Relaxed point defects in Y12Ni6Ge (Im-3)

Each is one defect in a periodic cell, named by the atoms that it adds and removes. Nearby atoms may have rearranged, and its site needn't be the most stable one. Unless it was free, the lattice is the bulk crystal's, which may come from another functional.

One interstitial H atom (Ge2HNi12Y24), relaxed in r2SCAN with the lattice free:
39
Lattice="-9.6615 -0.0151 0.0151 -0.0151 -9.6615 -0.0151 -0.0151 0.0151 9.6615" pbc="T T T"
Ni -0.054 -4.747 1.146
Y -6.796 -9.629 1.745
Y -2.982 -9.618 1.721
Y -4.895 -6.599 1.828
Y -4.882 -2.99 1.857
Y -0.048 -7.807 2.882
Y -0.045 -1.754 2.868
Y -7.807 -4.792 2.981
Y -1.96 -4.788 2.99
Ni -4.889 -9.659 3.564
Ni -8.519 -9.62 4.738
Ni -1.257 -9.604 4.834
Y -6.675 -7.714 4.779
Y -3.083 -7.71 4.755
Ni -0.127 -5.974 4.777
Ge -4.872 -4.802 4.793
Ni -0.015 -3.573 4.776
Y -6.684 -1.866 4.783
Y -3.075 -1.837 4.77
Ni -4.888 -9.547 5.965
Y -7.836 -4.779 6.589
Y -1.964 -4.764 6.582
Y -0.048 -7.8 6.672
Y -0.056 -1.73 6.682
H -2.479 -7.195 7.186
Y -4.91 -6.591 7.7
Y -4.886 -2.999 7.705
Y -6.783 -9.626 7.798
Y -2.993 -9.626 7.791
Ni -0.069 -4.843 8.407
Ni -3.7 -4.786 9.538
Ge -0.085 -9.589 9.579
Ni -4.83 -8.417 9.595
Y -7.944 -6.692 9.608
Y -1.874 -6.681 9.617
Ni -6.1 -4.785 9.65
Y -7.92 -2.877 9.62
Y -1.867 -2.891 9.617
Ni -4.927 -1.155 9.611
